Relaxed structures: Fr2ThAt6

In Fr2ThAt6, one At atom in 24 was replaced by Cl, Se or I. All runs used one cell of 36 atoms, in which the atoms and the lattice relaxed.

Fr2ThAt6 (Fm-3m), relaxed in r2SCAN (our DFT code):
{"group": "Fm-3m", "cell": {"a": 12.508}, "sites": [["At", "24e", 0, 0, 0.2534], ["Fr", "8c", 0.25, 0.25, 0.25], ["Th", "4a", 0, 0, 0]]}

Fr2ThAt6 (Fm-3m), relaxed in PBEsol (our DFT code):
{"group": "Fm-3m", "cell": {"a": 12.18}, "sites": [["At", "24e", 0, 0, 0.2574], ["Fr", "8c", 0.25, 0.25, 0.25], ["Th", "4a", 0, 0, 0]]}

Fr2ThAt6 (Fm-3m), relaxed in HSE12 (our DFT code):
{"group": "Fm-3m", "cell": {"a": 12.56}, "sites": [["At", "24e", 0, 0, 0.2513], ["Fr", "8c", 0.25, 0.25, 0.25], ["Th", "4a", 0, 0, 0]]}

Fr2ThAt6 (Fm-3m), relaxed in HSE06 (VASP):
{"group": "Fm-3m", "cell": {"a": 12.568}, "sites": [["At", "24e", 0, 0, 0.2509], ["Fr", "8c", 0.25, 0.25, 0.25], ["Th", "4a", 0, 0, 0]]}

Cl substituting for At in Fr2ThAt6 (Fm-3m), 1 in 24, relaxed in r2SCAN (our DFT code):
{"group": "P4mm", "cell": {"a": 12.513, "c": 12.395}, "sites": [["At", "1a", 0, 0, 0.2551], ["At", "1a", 0, 0, 0.7449], ["At", "1b", 0.5, 0.5, 0.2481], ["At", "2c", 0, 0.5, 0.2453], ["At", "2c", 0, 0.5, 0.7558], ["At", "4e", 0, 0.2469, 0.4993], ["At", "4e", 0, 0.2532, 0.0001], ["At", "4f", 0.2465, 0.5, 0.9935], ["At", "4f", 0.2539, 0.5, 0.5045], ["Cl", "1b", 0.5, 0.5, 0.7764], ["Fr", "4d", 0.2497, 0.2497, 0.7493], ["Fr", "4d", 0.2518, 0.2518, 0.2488], ["Th", "1a", 0, 0, 0.0004], ["Th", "1b", 0.5, 0.5, 0.989], ["Th", "2c", 0, 0.5, 0.501]]}

Cl substituting for At in Fr2ThAt6 (Fm-3m), 1 in 24, relaxed in PBEsol (our DFT code):
{"group": "P4mm", "cell": {"a": 12.185, "c": 12.083}, "sites": [["At", "1a", 0, 0, 0.2588], ["At", "1a", 0, 0, 0.741], ["At", "1b", 0.5, 0.5, 0.2513], ["At", "2c", 0, 0.5, 0.2413], ["At", "2c", 0, 0.5, 0.7591], ["At", "4e", 0, 0.2428, 0.4991], ["At", "4e", 0, 0.2571, 0], ["At", "4f", 0.2423, 0.5, 0.9948], ["At", "4f", 0.2579, 0.5, 0.504], ["Cl", "1b", 0.5, 0.5, 0.7727], ["Fr", "4d", 0.2496, 0.2496, 0.7494], ["Fr", "4d", 0.2516, 0.2516, 0.249], ["Th", "1a", 0, 0, 0.0002], ["Th", "1b", 0.5, 0.5, 0.9891], ["Th", "2c", 0, 0.5, 0.5006]]}

Cl substituting for At in Fr2ThAt6 (Fm-3m), 1 in 24, relaxed in HSE06 (VASP):
{"group": "P4mm", "cell": {"a": 12.577, "c": 12.463}, "sites": [["At", "1a", 0, 0, 0.2528], ["At", "1a", 0, 0, 0.7477], ["At", "1b", 0.5, 0.5, 0.2457], ["At", "2c", 0, 0.5, 0.248], ["At", "2c", 0, 0.5, 0.7532], ["At", "4e", 0, 0.2495, 0.4994], ["At", "4e", 0, 0.2508, 0.0002], ["At", "4f", 0.2486, 0.5, 0.9935], ["At", "4f", 0.2514, 0.5, 0.504], ["Cl", "1b", 0.5, 0.5, 0.7792], ["Fr", "4d", 0.2494, 0.2494, 0.7494], ["Fr", "4d", 0.2519, 0.2519, 0.2486], ["Th", "1a", 0, 0, 0.0006], ["Th", "1b", 0.5, 0.5, 0.9893], ["Th", "2c", 0, 0.5, 0.501]]}

Se substituting for At in Fr2ThAt6 (Fm-3m), 1 in 24, relaxed in r2SCAN (our DFT code):
{"group": "P4mm", "cell": {"a": 12.501, "c": 12.318}, "sites": [["At", "1a", 0, 0, 0.2567], ["At", "1a", 0, 0, 0.7433], ["At", "1b", 0.5, 0.5, 0.249], ["At", "2c", 0, 0.5, 0.2442], ["At", "2c", 0, 0.5, 0.7575], ["At", "4e", 0, 0.2468, 0.5003], ["At", "4e", 0, 0.2531, 0.0004], ["At", "4f", 0.2445, 0.5, 0.9972], ["At", "4f", 0.2544, 0.5, 0.5036], ["Fr", "4d", 0.2506, 0.2506, 0.2484], ["Fr", "4d", 0.2547, 0.2547, 0.7509], ["Se", "1b", 0.5, 0.5, 0.7606], ["Th", "1a", 0, 0, 0.9994], ["Th", "1b", 0.5, 0.5, 0.9815], ["Th", "2c", 0, 0.5, 0.5013]]}

Se substituting for At in Fr2ThAt6 (Fm-3m), 1 in 24, relaxed in PBEsol (our DFT code):
{"group": "P4mm", "cell": {"a": 12.177, "c": 11.965}, "sites": [["At", "1a", 0, 0, 0.2611], ["At", "1a", 0, 0, 0.739], ["At", "1b", 0.5, 0.5, 0.2513], ["At", "2c", 0, 0.5, 0.2396], ["At", "2c", 0, 0.5, 0.7627], ["At", "4e", 0, 0.2432, 0.5004], ["At", "4e", 0, 0.2572, 0.0005], ["At", "4f", 0.2408, 0.5, 0.9977], ["At", "4f", 0.2583, 0.5, 0.5043], ["Fr", "4d", 0.2507, 0.2507, 0.2487], ["Fr", "4d", 0.2546, 0.2546, 0.7511], ["Se", "1b", 0.5, 0.5, 0.7528], ["Th", "1a", 0, 0, 0.9996], ["Th", "1b", 0.5, 0.5, 0.9787], ["Th", "2c", 0, 0.5, 0.5013]]}

I substituting for At in Fr2ThAt6 (Fm-3m), 1 in 24, relaxed in r2SCAN (our DFT code):
{"group": "P4mm", "cell": {"a": 12.501, "c": 12.49}, "sites": [["At", "1a", 0, 0, 0.2535], ["At", "1a", 0, 0, 0.7463], ["At", "1b", 0.5, 0.5, 0.2521], ["At", "2c", 0, 0.5, 0.2464], ["At", "2c", 0, 0.5, 0.7537], ["At", "4e", 0, 0.2465, 0.4999], ["At", "4e", 0, 0.2535, 0.9999], ["At", "4f", 0.2466, 0.5, 0.999], ["At", "4f", 0.2536, 0.5, 0.5009], ["Fr", "4d", 0.2502, 0.2502, 0.25], ["Fr", "4d", 0.2504, 0.2504, 0.7497], ["I", "1b", 0.5, 0.5, 0.7521], ["Th", "1a", 0, 0, 0.9998], ["Th", "1b", 0.5, 0.5, 0.9983], ["Th", "2c", 0, 0.5, 0.5002]]}

I substituting for At in Fr2ThAt6 (Fm-3m), 1 in 24, relaxed in PBEsol (our DFT code):
{"group": "P4mm", "cell": {"a": 12.173, "c": 12.164}, "sites": [["At", "1a", 0, 0, 0.2574], ["At", "1a", 0, 0, 0.7423], ["At", "1b", 0.5, 0.5, 0.2561], ["At", "2c", 0, 0.5, 0.2424], ["At", "2c", 0, 0.5, 0.7576], ["At", "4e", 0, 0.2426, 0.4999], ["At", "4e", 0, 0.2574, 0.9999], ["At", "4f", 0.2426, 0.5, 0.9992], ["At", "4f", 0.2576, 0.5, 0.5008], ["Fr", "4d", 0.2502, 0.2502, 0.25], ["Fr", "4d", 0.2504, 0.2504, 0.7497], ["I", "1b", 0.5, 0.5, 0.7481], ["Th", "1a", 0, 0, 0.9998], ["Th", "1b", 0.5, 0.5, 0.9981], ["Th", "2c", 0, 0.5, 0.5001]]}

I substituting for At in Fr2ThAt6 (Fm-3m), 1 in 24, relaxed in HSE12 (our DFT code):
{"group": "P4mm", "cell": {"a": 12.556, "c": 12.547}, "sites": [["At", "1a", 0, 0, 0.2514], ["At", "1a", 0, 0, 0.7483], ["At", "1b", 0.5, 0.5, 0.2502], ["At", "2c", 0, 0.5, 0.2487], ["At", "2c", 0, 0.5, 0.7515], ["At", "4e", 0, 0.2487, 0.4999], ["At", "4e", 0, 0.2514, 0.9999], ["At", "4f", 0.2486, 0.5, 0.9989], ["At", "4f", 0.2515, 0.5, 0.5008], ["Fr", "4d", 0.2501, 0.2501, 0.25], ["Fr", "4d", 0.2506, 0.2506, 0.7496], ["I", "1b", 0.5, 0.5, 0.7544], ["Th", "1a", 0, 0, 0.9998], ["Th", "1b", 0.5, 0.5, 0.9984], ["Th", "2c", 0, 0.5, 0.5002]]}

I substituting for At in Fr2ThAt6 (Fm-3m), 1 in 24, relaxed in HSE06 (VASP):
{"group": "P4mm", "cell": {"a": 12.563, "c": 12.554}, "sites": [["At", "1a", 0, 0, 0.2511], ["At", "1a", 0, 0, 0.7487], ["At", "1b", 0.5, 0.5, 0.2499], ["At", "2c", 0, 0.5, 0.249], ["At", "2c", 0, 0.5, 0.7512], ["At", "4e", 0, 0.2491, 0.4999], ["At", "4e", 0, 0.2511, 0.9999], ["At", "4f", 0.249, 0.5, 0.999], ["At", "4f", 0.2511, 0.5, 0.5008], ["Fr", "4d", 0.2501, 0.2501, 0.25], ["Fr", "4d", 0.2506, 0.2506, 0.7496], ["I", "1b", 0.5, 0.5, 0.7545], ["Th", "1a", 0, 0, 0.9998], ["Th", "1b", 0.5, 0.5, 0.9984], ["Th", "2c", 0, 0.5, 0.5002]]}
